Relaxed structures from a DFT study of these cases:
- HfCl4 adsorbed on a full inhibitor layer of pyridine (bound by pyridine → C5H4N* + ½ H2; 4.7 per nm²), less one molecule per cell, on bare W(110)
- the reaction [C5H4N]* + HfCl4 → Cl* + [C5H4N]HfCl3* at a full inhibitor layer of pyridine (bound by pyridine → C5H4N* + ½ H2; 4.7 per nm²) on bare W(110)
- the reaction HfCl4 → HfCl3* + Cl* at a full inhibitor layer of pyridine (bound by pyridine → C5H4N* + ½ H2; 4.7 per nm²), less one molecule per cell, on bare W(110)
- HfCl4 adsorbed on a full inhibitor layer of pyridine (bound by pyridine → C5H4N* + ½ H2; 4.7 per nm²) on bare W(110)
- the reaction HfCl4 → HfCl3* + Cl* at a full inhibitor layer of pyridine (bound by pyridine → C5H4N* + ½ H2; 4.7 per nm²) on bare W(110)

They can include metastable forms and reference structures, such as a clean host or a free molecule. Learned potentials proposed many of the starting structures, and made any amorphous part.

A slab (C35Cl4H28HfN7W84), relaxed in r2SCAN+rVV10 with the first 42 atoms held:
159
Lattice="12.9382 0 0 -5.9863 11.47 0 0 0 30" pbc="T T F"
W 3.862 0.273 6
W 11.586 0.819 6
W 6.373 1.365 6
W 1.159 1.912 6
W 8.883 2.458 6
W 3.669 3.004 6
W -1.545 3.55 6
W 6.179 4.096 6
W 0.965 4.643 6
W 8.69 5.189 6
W 3.476 5.735 6
W -1.738 6.281 6
W 5.986 6.827 6
W 0.772 7.374 6
W 8.497 7.92 6
W 3.283 8.466 6
W -1.931 9.012 6
W 5.793 9.558 6
W 0.579 10.104 6
W -4.635 10.651 6
W 3.09 11.197 6
W 0 0 8.235
W 7.724 0.546 8.235
W 2.51 1.092 8.235
W 10.235 1.639 8.235
W 5.021 2.185 8.235
W -0.193 2.731 8.235
W 7.531 3.277 8.235
W 2.317 3.823 8.235
W 10.042 4.37 8.235
W 4.828 4.916 8.235
W -0.386 5.462 8.235
W 7.338 6.008 8.235
W 2.124 6.554 8.235
W -3.09 7.101 8.235
W 4.635 7.647 8.235
W -0.579 8.193 8.235
W 7.145 8.739 8.235
W 1.931 9.285 8.235
W -3.283 9.832 8.235
W 4.441 10.378 8.235
W -0.772 10.924 8.235
W 0.994 4.619 10.427
W 3.276 8.472 10.447
W 3.86 0.268 10.48
W 11.571 0.829 10.472
W 6.371 1.357 10.49
W 1.176 1.906 10.454
W 8.872 2.454 10.486
W 3.686 3.02 10.473
W -1.55 3.544 10.478
W 6.207 4.1 10.493
W 8.714 5.195 10.471
W 3.484 5.747 10.493
W -1.721 6.278 10.463
W 5.994 6.821 10.482
W 0.77 7.372 10.459
W 8.48 7.931 10.461
W -1.937 8.996 10.477
W 5.801 9.562 10.453
W 0.565 10.097 10.484
W -4.638 10.657 10.474
W 3.098 11.194 10.475
W 2.481 1.089 12.639
W 2.287 3.764 12.628
W -0.348 5.436 12.564
W 4.648 7.705 12.633
W 7.162 8.77 12.615
W 12.895 0.011 12.65
W 7.808 0.532 12.682
W 10.222 1.666 12.738
W 5.023 2.158 12.652
W -0.187 2.766 12.682
W 7.531 3.279 12.653
W 9.974 4.379 12.687
W 4.848 4.896 12.745
W 7.274 6.028 12.733
W 2.156 6.56 12.666
W -3.172 7.133 12.663
W -0.588 8.22 12.741
W 1.884 9.237 12.66
W -3.234 9.867 12.677
W 4.448 10.399 12.684
W -0.802 10.888 12.675
C 6.762 1.714 14.233
C -1.203 6.447 14.188
C -4.282 11.222 14.238
N 5.664 0.767 14.318
N -2.511 5.854 14.262
N -5.139 10.065 14.266
C 3.493 4.514 14.416
N 2.383 5.36 14.482
C 6.017 6.094 14.574
N 4.972 7.017 14.603
C 2.382 10.084 14.587
C -0.855 2.321 14.68
N 3.737 10.336 14.714
N 10.77 1.951 14.804
C 9.435 6.648 14.892
C -0.831 7.568 15.008
H 8.554 6.092 15.163
H 0.212 7.688 15.269
H 7.978 3.051 15.394
H 6.698 8.728 15.433
C 2.009 0.353 15.503
H 2.634 1.242 15.493
C 7.152 2.348 15.456
H 4.656 3.072 15.483
C 7.337 9.604 15.491
C 5.142 0.471 15.57
C 3.811 3.741 15.557
C 1.648 5.401 15.641
H 0.747 5.99 15.611
H -1.598 11.164 15.561
H 3.46 7.95 15.659
H 0.552 9.862 15.665
H 0.924 2.784 15.76
H 7.221 4.842 15.841
C 6.439 5.587 15.824
C 4.344 7.334 15.758
C -3.117 7.713 15.78
C 1.614 10.039 15.76
C -0.116 2.512 15.851
C -1.814 8.144 15.894
C 4.297 10.489 15.917
H 5.352 10.716 15.928
H 9.181 1.445 16.014
C 10.207 1.777 16.005
H -3.91 8.195 16.334
H -1.587 9.061 16.434
C 5.569 1.061 16.716
C 6.587 2.051 16.663
C 3.144 3.886 16.746
C -5.295 10.199 16.668
C -4.457 11.343 16.681
C 2.03 4.743 16.777
C 5.907 6.034 17.016
C 4.812 6.906 16.978
C 2.201 10.158 17.014
C -0.704 2.384 17.1
C 3.57 10.375 17.093
C 10.902 2.003 17.181
H 1.775 0.36 17.616
H 6.936 2.537 17.567
H 3.457 3.34 17.63
Cl 10.094 5.122 17.575
H 7.247 9.782 17.586
H 5.131 0.751 17.657
H 1.438 4.871 17.673
H 4.305 7.224 17.881
H 1.598 10.081 17.911
H -0.131 2.579 18.001
H 6.299 5.674 17.961
H 4.077 10.493 18.042
H 10.398 1.883 18.131
Cl 0.421 7.416 18.249
Hf -1.9 7.127 18.351
Cl -3.033 9.131 18.848
Cl -1.927 6.402 20.583

A slab (C35Cl4H28HfN7W84), relaxed in r2SCAN+rVV10 with the first 42 atoms held:
159
Lattice="12.9382 0 0 -5.9863 11.47 0 0 0 30" pbc="T T F"
W 3.862 0.273 6
W 11.586 0.819 6
W 6.373 1.365 6
W 1.159 1.912 6
W 8.883 2.458 6
W 3.669 3.004 6
W -1.545 3.55 6
W 6.179 4.096 6
W 0.965 4.643 6
W 8.69 5.189 6
W 3.476 5.735 6
W -1.738 6.281 6
W 5.986 6.827 6
W 0.772 7.374 6
W 8.497 7.92 6
W 3.283 8.466 6
W -1.931 9.012 6
W 5.793 9.558 6
W 0.579 10.104 6
W -4.635 10.651 6
W 3.09 11.197 6
W 0 0 8.235
W 7.724 0.546 8.235
W 2.51 1.092 8.235
W 10.235 1.639 8.235
W 5.021 2.185 8.235
W -0.193 2.731 8.235
W 7.531 3.277 8.235
W 2.317 3.823 8.235
W 10.042 4.37 8.235
W 4.828 4.916 8.235
W -0.386 5.462 8.235
W 7.338 6.008 8.235
W 2.124 6.554 8.235
W -3.09 7.101 8.235
W 4.635 7.647 8.235
W -0.579 8.193 8.235
W 7.145 8.739 8.235
W 1.931 9.285 8.235
W -3.283 9.832 8.235
W 4.441 10.378 8.235
W -0.772 10.924 8.235
W 0.994 4.618 10.423
W 3.277 8.473 10.445
W 3.859 0.269 10.483
W 11.57 0.828 10.471
W 6.37 1.36 10.488
W 1.175 1.904 10.455
W 8.871 2.453 10.481
W 3.686 3.02 10.473
W -1.55 3.544 10.475
W 6.205 4.101 10.491
W 8.715 5.198 10.472
W 3.486 5.746 10.491
W -1.724 6.281 10.469
W 5.996 6.822 10.485
W 0.77 7.372 10.456
W 8.483 7.93 10.466
W -1.94 8.997 10.478
W 5.802 9.563 10.456
W 0.565 10.1 10.481
W -4.64 10.656 10.479
W 3.097 11.195 10.475
W 2.483 1.087 12.643
W 7.531 3.284 12.647
W 2.29 3.762 12.628
W -0.333 5.425 12.563
W 4.645 7.706 12.636
W 7.156 8.772 12.627
W 12.893 0.008 12.656
W 7.809 0.53 12.676
W 10.225 1.669 12.733
W 5.021 2.159 12.651
W -0.18 2.761 12.674
W 9.986 4.368 12.67
W 7.268 6.03 12.735
W 2.158 6.56 12.658
W -3.187 7.142 12.691
W -0.581 8.22 12.726
W 1.879 9.236 12.656
W -3.233 9.869 12.68
W 4.44 10.398 12.686
W -0.8 10.895 12.683
W 4.841 4.896 12.751
C 6.783 1.733 14.214
N -2.483 5.821 14.245
C -1.194 6.461 14.163
C -4.276 11.194 14.247
N 5.686 0.793 14.333
N -5.198 10.089 14.287
C 3.472 4.533 14.43
N 2.36 5.374 14.482
C 6.019 6.109 14.587
N 4.966 7.021 14.605
C 2.356 10.096 14.579
C -0.836 2.27 14.667
N 3.708 10.35 14.719
N 10.778 1.943 14.799
C 9.462 6.553 14.917
C -0.828 7.61 14.943
H 8.582 5.996 15.185
H 8.021 3.109 15.302
H 0.207 7.69 15.26
C 7.192 2.412 15.403
C 2.06 0.309 15.505
H 2.72 1.172 15.488
H 4.63 3.106 15.522
H 6.599 8.802 15.47
C 7.28 9.646 15.518
C 5.201 0.529 15.605
C 3.783 3.773 15.582
C 1.602 5.409 15.627
H 0.686 5.972 15.58
C -3.167 7.758 15.574
H 3.439 7.95 15.641
H 0.514 9.853 15.637
H 0.969 2.659 15.733
C 1.576 10.03 15.743
H -1.528 11.216 15.65
C -0.076 2.412 15.831
C 6.43 5.609 15.843
C 4.325 7.34 15.752
C -1.848 8.239 15.785
H 7.211 4.866 15.874
H -1.764 9.315 15.93
C 4.253 10.497 15.931
H 9.181 1.493 16.022
C 10.22 1.785 16.004
H -3.999 8.264 16.043
H 5.307 10.732 15.958
C 6.645 2.157 16.627
C 5.643 1.158 16.726
C -5.274 10.199 16.697
C -4.389 11.305 16.695
C 3.098 3.924 16.762
C 1.971 4.763 16.774
C 5.886 6.059 17.029
C 4.786 6.922 16.979
C 2.147 10.129 17.006
C -0.655 2.285 17.084
C 3.514 10.362 17.097
C 10.936 1.968 17.175
Cl -1.642 5.312 17.338
H 7.003 2.673 17.511
H 1.903 0.29 17.627
H 7.296 9.776 17.623
H 5.235 0.853 17.681
H 3.405 3.385 17.653
H 1.354 4.891 17.654
H 4.269 7.241 17.876
H 1.534 10.024 17.894
H -0.066 2.448 17.98
H 6.279 5.715 17.978
Hf -1.755 7.6 18.02
H 10.436 1.862 18.129
H 4.011 10.468 18.053
Cl -1.835 9.978 18.535
Cl 0.43 7.458 18.936
Cl 9.109 7.263 19.117

A slab (C35H28N7W84), relaxed in r2SCAN+rVV10 with the first 42 atoms held:
154
Lattice="12.9382 0 0 -5.9863 11.47 0 0 0 25" pbc="T T F"
W 3.862 0.273 6
W 11.586 0.819 6
W 6.373 1.365 6
W 1.159 1.912 6
W 8.883 2.458 6
W 3.669 3.004 6
W -1.545 3.55 6
W 6.179 4.096 6
W 0.965 4.643 6
W 8.69 5.189 6
W 3.476 5.735 6
W -1.738 6.281 6
W 5.986 6.827 6
W 0.772 7.374 6
W 8.497 7.92 6
W 3.283 8.466 6
W -1.931 9.012 6
W 5.793 9.558 6
W 0.579 10.104 6
W -4.635 10.651 6
W 3.09 11.197 6
W 0 0 8.235
W 7.724 0.546 8.235
W 2.51 1.092 8.235
W 10.235 1.639 8.235
W 5.021 2.185 8.235
W -0.193 2.731 8.235
W 7.531 3.277 8.235
W 2.317 3.823 8.235
W 10.042 4.37 8.235
W 4.828 4.916 8.235
W -0.386 5.462 8.235
W 7.338 6.008 8.235
W 2.124 6.554 8.235
W -3.09 7.101 8.235
W 4.635 7.647 8.235
W -0.579 8.193 8.235
W 7.145 8.739 8.235
W 1.931 9.285 8.235
W -3.283 9.832 8.235
W 4.441 10.378 8.235
W -0.772 10.924 8.235
W 0.993 4.621 10.429
W 3.276 8.476 10.447
W 5.803 9.559 10.449
W 3.86 0.267 10.48
W 11.575 0.828 10.473
W 6.369 1.356 10.488
W 1.178 1.905 10.452
W 8.874 2.455 10.487
W 3.684 3.021 10.475
W -1.548 3.545 10.477
W 6.203 4.097 10.491
W 8.71 5.191 10.469
W 3.483 5.748 10.493
W -1.726 6.28 10.466
W 5.992 6.819 10.483
W 0.769 7.375 10.458
W 8.483 7.927 10.462
W -1.936 9 10.479
W 0.567 10.097 10.483
W -4.637 10.655 10.474
W 3.101 11.195 10.471
W 12.899 0.009 12.644
W 2.478 1.086 12.642
W 7.529 3.281 12.649
W 2.292 3.765 12.633
W -0.349 5.44 12.566
W 4.653 7.707 12.634
W 7.167 8.77 12.62
W 7.807 0.539 12.68
W 10.225 1.67 12.741
W 5.024 2.153 12.657
W -0.186 2.771 12.687
W 9.979 4.384 12.685
W 7.276 6.026 12.724
W 2.159 6.574 12.662
W -3.166 7.118 12.656
W -0.594 8.227 12.731
W 1.883 9.253 12.665
W -3.241 9.859 12.68
W 4.459 10.404 12.679
W -0.806 10.886 12.68
W 4.849 4.888 12.752
C 6.746 1.661 14.239
C -1.199 6.472 14.186
C -4.314 11.255 14.247
N 5.613 0.755 14.332
N -2.49 5.854 14.285
N -5.05 10.017 14.276
C 3.463 4.55 14.426
N 2.388 5.44 14.495
C 6.011 6.085 14.566
N 4.995 7.044 14.605
C 2.404 10.114 14.583
C -0.873 2.41 14.696
N 3.764 10.355 14.703
N 10.762 1.998 14.809
C 9.494 6.539 15.034
C -0.858 7.606 15.01
H 8.594 5.98 15.219
H 0.19 7.801 15.205
C 7.117 2.329 15.45
H 7.952 3.02 15.382
H 6.968 8.55 15.444
C 1.924 0.405 15.515
H 2.46 1.35 15.506
H 4.56 3.063 15.5
C 7.501 9.494 15.501
C 5.069 0.489 15.579
C 3.756 3.779 15.576
H 0.805 6.173 15.634
H -1.679 11.19 15.576
C 1.68 5.545 15.664
H 3.526 8.024 15.671
H 0.578 9.928 15.679
H 0.862 2.986 15.797
H 7.157 4.774 15.815
C 6.418 5.559 15.811
C 4.393 7.385 15.764
C 1.646 10.081 15.765
C -0.171 2.684 15.875
C 4.342 10.506 15.901
H 5.404 10.712 15.899
H 9.17 1.469 16.005
C 10.178 1.856 16.005
C -3.059 7.546 15.978
C -1.806 8.076 15.971
C 5.496 1.094 16.718
C 6.529 2.07 16.654
H -3.798 7.847 16.706
H -1.508 8.817 16.706
C -5.192 10.113 16.681
C -4.486 11.343 16.695
C 3.117 3.979 16.775
C 2.05 4.896 16.808
C 5.917 6.029 17.009
C 4.861 6.948 16.981
C 2.247 10.194 17.012
C -0.79 2.609 17.113
C 3.622 10.402 17.081
C 10.826 2.183 17.184
H 1.686 0.393 17.627
H 6.868 2.576 17.552
H 7.397 9.65 17.595
H 5.043 0.813 17.661
H 3.416 3.429 17.66
H 1.476 5.066 17.711
H 4.376 7.289 17.887
H 1.65 10.132 17.916
H -0.243 2.867 18.015
H 6.295 5.647 17.951
H 4.138 10.517 18.026
H 10.305 2.075 18.126

A slab (C35H28N7W84), relaxed in r2SCAN+rVV10 with the first 42 atoms held:
154
Lattice="12.9382 0 0 -5.9863 11.47 0 0 0 25" pbc="T T F"
W 3.862 0.273 6
W 11.586 0.819 6
W 6.373 1.365 6
W 1.159 1.912 6
W 8.883 2.458 6
W 3.669 3.004 6
W -1.545 3.55 6
W 6.179 4.096 6
W 0.965 4.643 6
W 8.69 5.189 6
W 3.476 5.735 6
W -1.738 6.281 6
W 5.986 6.827 6
W 0.772 7.374 6
W 8.497 7.92 6
W 3.283 8.466 6
W -1.931 9.012 6
W 5.793 9.558 6
W 0.579 10.104 6
W -4.635 10.651 6
W 3.09 11.197 6
W 0 0 8.235
W 7.724 0.546 8.235
W 2.51 1.092 8.235
W 10.235 1.639 8.235
W 5.021 2.185 8.235
W -0.193 2.731 8.235
W 7.531 3.277 8.235
W 2.317 3.823 8.235
W 10.042 4.37 8.235
W 4.828 4.916 8.235
W -0.386 5.462 8.235
W 7.338 6.008 8.235
W 2.124 6.554 8.235
W -3.09 7.101 8.235
W 4.635 7.647 8.235
W -0.579 8.193 8.235
W 7.145 8.739 8.235
W 1.931 9.285 8.235
W -3.283 9.832 8.235
W 4.441 10.378 8.235
W -0.772 10.924 8.235
W 3.272 8.478 10.447
W 5.801 9.546 10.438
W -4.63 10.624 10.445
W 3.857 0.273 10.479
W 11.577 0.814 10.484
W 6.367 1.362 10.489
W 1.163 1.898 10.471
W 8.871 2.454 10.475
W 3.687 3.038 10.473
W -1.543 3.542 10.482
W 6.204 4.102 10.483
W 0.975 4.626 10.454
W 8.708 5.188 10.465
W 3.477 5.75 10.495
W -1.74 6.279 10.475
W 5.996 6.825 10.49
W 0.769 7.382 10.47
W 8.5 7.924 10.472
W -1.913 9.006 10.468
W 0.572 10.112 10.477
W 3.098 11.189 10.459
W 2.501 1.092 12.581
W 2.286 3.785 12.64
W -0.371 5.451 12.612
W 4.646 7.704 12.646
W 6.92 11.457 12.635
W 7.819 0.526 12.688
W 10.261 1.672 12.693
W 5.046 2.179 12.66
W -0.191 2.787 12.682
W 7.542 3.266 12.658
W 9.976 4.387 12.666
W 4.842 4.892 12.749
W 7.27 6.006 12.707
W 2.143 6.567 12.671
W -3.125 7.122 12.661
W -0.589 8.214 12.654
W 7.128 8.749 12.695
W 1.881 9.262 12.679
W -3.257 9.862 12.716
W 4.455 10.38 12.666
W -0.828 10.898 12.684
C -1.351 6.573 14.195
N 5.535 0.836 14.339
C 6.788 1.573 14.282
N -2.573 5.799 14.327
C -0.243 1.139 14.424
C 3.496 4.518 14.428
N 11.53 1.929 14.456
N 2.358 5.327 14.456
C 6.032 6.05 14.554
N 4.984 6.976 14.59
C 2.395 10.234 14.556
C -3.928 9.403 14.707
N 3.748 10.53 14.681
N 7.668 9.111 14.756
H -0.021 7.904 15.278
C -0.928 7.308 15.362
H 3.925 0.199 15.487
C 7.273 2.094 15.53
H 8.234 2.597 15.509
H 4.648 3.108 15.536
H 10.353 3.281 15.51
H 0.641 5.886 15.493
H 1.45 0.488 15.583
C 4.88 0.703 15.554
C 0.542 1.081 15.614
C 11.217 2.636 15.595
C 3.753 3.708 15.56
H 8.897 5.074 15.59
C 1.528 5.279 15.552
C 9.77 5.708 15.57
H 3.456 7.901 15.634
H 0.561 10.036 15.643
C 4.305 7.234 15.736
C 1.623 10.229 15.733
H 7.09 4.639 15.768
C 6.364 5.439 15.782
H 5.951 8.833 15.85
C 7.007 9.037 15.916
C -3.257 9.54 15.934
H -2.19 9.706 15.92
C 4.293 10.816 15.877
H 5.346 11.066 15.878
C -1.551 7.175 16.567
C 5.403 1.151 16.723
C 6.633 1.871 16.716
C 2.96 3.727 16.677
C 1.813 4.54 16.663
C -2.688 6.328 16.678
C 0.132 1.678 16.776
C -1.025 2.492 16.758
C 4.69 6.698 16.94
C 5.76 5.792 16.97
C 2.192 10.472 16.971
C 3.552 10.784 17.041
C 7.633 9.219 17.136
C -3.934 9.464 17.141
H -1.174 7.702 17.437
H 3.211 3.124 17.541
H 1.13 4.58 17.502
H 4.856 0.979 17.643
H 7.071 2.215 17.646
H -1.354 3.032 17.637
H -3.204 6.198 17.62
H 0.706 1.56 17.688
H 4.14 6.958 17.836
H 6.063 5.327 17.901
H 1.583 10.453 17.868
H 7.054 9.156 18.048
H 4.036 11.015 17.981
H -3.399 9.589 18.077

A slab (C35Cl4H28HfN7W84), relaxed in r2SCAN+rVV10 with the first 42 atoms held:
159
Lattice="12.9382 0 0 -5.9863 11.47 0 0 0 30" pbc="T T F"
W 3.862 0.273 6
W 11.586 0.819 6
W 6.373 1.365 6
W 1.159 1.912 6
W 8.883 2.458 6
W 3.669 3.004 6
W -1.545 3.55 6
W 6.179 4.096 6
W 0.965 4.643 6
W 8.69 5.189 6
W 3.476 5.735 6
W -1.738 6.281 6
W 5.986 6.827 6
W 0.772 7.374 6
W 8.497 7.92 6
W 3.283 8.466 6
W -1.931 9.012 6
W 5.793 9.558 6
W 0.579 10.104 6
W -4.635 10.651 6
W 3.09 11.197 6
W 0 0 8.235
W 7.724 0.546 8.235
W 2.51 1.092 8.235
W 10.235 1.639 8.235
W 5.021 2.185 8.235
W -0.193 2.731 8.235
W 7.531 3.277 8.235
W 2.317 3.823 8.235
W 10.042 4.37 8.235
W 4.828 4.916 8.235
W -0.386 5.462 8.235
W 7.338 6.008 8.235
W 2.124 6.554 8.235
W -3.09 7.101 8.235
W 4.635 7.647 8.235
W -0.579 8.193 8.235
W 7.145 8.739 8.235
W 1.931 9.285 8.235
W -3.283 9.832 8.235
W 4.441 10.378 8.235
W -0.772 10.924 8.235
W -1.528 3.544 10.444
W 3.853 0.267 10.477
W 11.579 0.824 10.454
W 6.364 1.373 10.473
W 1.178 1.906 10.458
W 8.869 2.448 10.477
W 3.672 3.028 10.466
W 6.212 4.105 10.485
W 0.97 4.631 10.467
W 8.71 5.189 10.471
W 3.477 5.749 10.484
W -1.731 6.289 10.482
W 5.995 6.829 10.463
W 0.768 7.365 10.466
W 8.49 7.912 10.508
W 3.275 8.477 10.451
W -1.946 9.004 10.476
W 5.807 9.55 10.454
W 0.579 10.107 10.477
W -4.641 10.646 10.495
W 3.097 11.198 10.468
W 12.892 0.012 12.633
W 2.484 1.074 12.619
W 5.002 2.184 12.628
W 10.031 4.348 12.556
W 2.156 6.56 12.647
W 4.652 7.668 12.636
W 1.905 9.251 12.641
W -0.78 10.92 12.63
W 7.805 0.509 12.737
W 10.245 1.62 12.665
W -0.203 2.797 12.695
W 7.485 3.157 12.706
W 2.265 3.774 12.658
W 4.824 4.919 12.659
W -0.483 5.48 12.696
W -0.536 8.244 12.673
W 7.156 8.758 12.654
W 4.458 10.386 12.65
W 7.262 6.042 12.816
W -3.066 7.147 12.782
W -3.18 9.796 12.757
C -4.329 11.271 14.225
N 5.608 0.864 14.285
C -1.176 6.779 14.318
N -5.222 10.142 14.288
C 6.703 1.808 14.387
Cl 8.517 4.506 14.442
C 3.612 4.575 14.392
N 2.431 5.32 14.452
C 2.401 10.586 14.464
N 10.737 1.916 14.749
C -0.921 2.398 14.695
C 6.275 6.561 14.729
N 5.032 7.184 14.665
N 3.769 10.453 14.656
N -2.622 6.722 14.774
C -3.242 8.097 14.878
C -0.449 7.834 15.054
H 8.661 7.971 15.183
H -1.913 11.313 15.212
H 0.6 7.684 15.266
C 4.885 0.52 15.416
H 2.442 1.446 15.39
H 0.524 10.402 15.4
C 1.874 0.521 15.451
H 4.982 3.361 15.497
H 6.681 8.831 15.539
C 7.29 9.724 15.542
C 4.059 3.916 15.562
C 1.708 5.309 15.621
H 0.733 5.768 15.576
H 3.307 7.845 15.561
C 1.581 10.377 15.572
C 6.998 2.205 15.742
C -2.484 9.01 15.72
C 4.285 7.421 15.756
C -1.118 8.84 15.819
H 9.127 1.278 15.858
C 10.133 1.664 15.915
C -0.267 2.631 15.909
H 7.812 2.888 15.908
H 0.743 3.008 15.885
C 4.262 10.356 15.892
C 6.756 6.324 16.04
H 5.333 10.373 15.982
H 7.736 5.9 16.189
H -3.001 9.772 16.278
H -0.559 9.443 16.518
C 1.396 0.097 16.651
C 5.2 0.919 16.672
C -5.347 10.37 16.696
C 6.317 1.77 16.841
C 3.404 4.047 16.758
C 2.185 4.748 16.773
Hf -2.212 6.894 16.877
C 2.083 10.192 16.855
C 4.734 7.149 17.032
C 3.458 10.234 17.017
C 10.755 1.886 17.13
C -0.894 2.397 17.123
C 6.013 6.617 17.17
H 4.595 0.578 17.504
Cl 9.709 4.828 17.498
H 1.582 0.668 17.552
H 7.235 9.958 17.631
H 3.806 3.605 17.663
H 1.588 4.832 17.67
H 1.417 10.053 17.7
H 6.621 2.104 17.826
H 4.096 7.356 17.882
H 10.218 1.695 18.049
H 3.927 10.156 17.989
H -0.384 2.619 18.055
H 6.439 6.425 18.148
Cl -0.238 6.634 18.167
Cl -3.569 8.03 18.47

A slab (C35Cl4H28HfN7W84), relaxed in r2SCAN+rVV10 with the first 42 atoms held:
159
Lattice="12.9382 0 0 -5.9863 11.47 0 0 0 30" pbc="T T F"
W 3.862 0.273 6
W 11.586 0.819 6
W 6.373 1.365 6
W 1.159 1.912 6
W 8.883 2.458 6
W 3.669 3.004 6
W -1.545 3.55 6
W 6.179 4.096 6
W 0.965 4.643 6
W 8.69 5.189 6
W 3.476 5.735 6
W -1.738 6.281 6
W 5.986 6.827 6
W 0.772 7.374 6
W 8.497 7.92 6
W 3.283 8.466 6
W -1.931 9.012 6
W 5.793 9.558 6
W 0.579 10.104 6
W -4.635 10.651 6
W 3.09 11.197 6
W 0 0 8.235
W 7.724 0.546 8.235
W 2.51 1.092 8.235
W 10.235 1.639 8.235
W 5.021 2.185 8.235
W -0.193 2.731 8.235
W 7.531 3.277 8.235
W 2.317 3.823 8.235
W 10.042 4.37 8.235
W 4.828 4.916 8.235
W -0.386 5.462 8.235
W 7.338 6.008 8.235
W 2.124 6.554 8.235
W -3.09 7.101 8.235
W 4.635 7.647 8.235
W -0.579 8.193 8.235
W 7.145 8.739 8.235
W 1.931 9.285 8.235
W -3.283 9.832 8.235
W 4.441 10.378 8.235
W -0.772 10.924 8.235
W 3.679 3.013 10.412
W 8.718 5.187 10.44
W 0.789 7.387 10.448
W 3.854 0.263 10.468
W 11.58 0.822 10.507
W 6.362 1.364 10.462
W 1.158 1.908 10.458
W 8.874 2.441 10.496
W -1.552 3.537 10.493
W 6.197 4.1 10.487
W 0.96 4.647 10.466
W 3.486 5.725 10.485
W -1.726 6.291 10.484
W 5.993 6.835 10.488
W 8.503 7.93 10.466
W 3.276 8.455 10.467
W -1.926 9.009 10.462
W 5.794 9.55 10.462
W 0.575 10.113 10.5
W -4.657 10.633 10.467
W 3.105 11.183 10.467
W 2.459 1.116 12.552
W 5.028 2.217 12.605
W 7.568 3.233 12.649
W 10.024 4.311 12.634
W -0.357 5.513 12.587
W 7.39 6.011 12.615
W 4.435 10.353 12.62
W 7.798 0.51 12.712
W -0.188 2.735 12.712
W 2.333 3.772 12.654
W 4.831 4.865 12.682
W 2.075 6.558 12.685
W -3.113 7.09 12.692
W 4.675 7.58 12.665
W -0.632 8.255 12.722
W 7.119 8.719 12.739
W 1.871 9.192 12.67
W -3.353 9.905 12.716
W -0.905 10.931 12.683
W 6.888 11.469 12.687
W 10.207 1.601 12.811
C 6.672 1.561 14.238
N 5.384 0.914 14.305
C -0.62 1.458 14.393
C 6.301 5.713 14.405
N 3.265 9.917 14.365
C 2.074 10.657 14.439
N 5.071 6.377 14.49
Cl -1.239 4.39 14.592
C 2.21 4.479 14.658
N 1.74 5.769 14.663
C -1.495 7.808 14.677
C -4.134 9.594 14.735
N -2.662 7.103 14.77
N 7.607 8.935 14.827
N 10.931 1.524 14.961
H 1.381 1.36 15.172
H 3.594 0.758 15.349
H 4.68 8.747 15.271
C 4.609 1.123 15.436
C 0.331 1.166 15.367
C 3.726 9.215 15.447
C 7.19 2.085 15.466
H 8.22 2.418 15.462
H 7.744 4.577 15.485
C 6.816 5.118 15.58
C 4.422 6.389 15.697
H 3.467 6.87 15.701
H 1.059 7.4 15.696
C 1.387 10.578 15.69
C 10.624 0.428 15.786
C 1.386 6.381 15.805
H 0.431 11.061 15.787
H 9.593 0.126 15.851
H 2.871 2.883 15.919
C 2.417 3.861 15.9
H 8.814 6.21 15.888
C -3.181 6.729 15.935
C -0.943 8.248 15.886
H -0.096 8.913 15.852
C -3.511 9.951 15.94
H -2.542 10.424 15.907
H 6.183 7.991 15.989
C 7.084 8.583 16.008
C -0.078 0.629 16.619
C 5.11 1.663 16.581
C 6.462 2.093 16.62
C 5.618 11.422 16.629
C 3.109 9.222 16.66
C 6.222 5.271 16.804
C 1.899 9.931 16.785
C 4.973 5.913 16.851
C 1.497 5.765 17.032
C 2.061 4.489 17.077
C -2.549 6.994 17.139
C -1.424 7.801 17.107
Cl 9.41 3.917 17.2
C 7.68 8.915 17.209
C -4.07 9.631 17.167
Hf 11.021 2.203 17.265
H 0.662 0.391 17.369
H 5.387 10.666 17.364
H 4.469 1.745 17.45
H 6.913 2.426 17.546
H 3.558 8.701 17.496
H 6.69 4.882 17.7
H 1.367 9.956 17.729
H 4.42 6.021 17.775
H 1.176 6.281 17.927
H 2.219 3.996 18.028
H -0.93 8.099 18.027
H -2.964 6.615 18.061
H 7.227 8.6 18.14
H -3.557 9.901 18.085
Cl -0.344 3.255 18.66
Cl 9.853 1.03 18.956
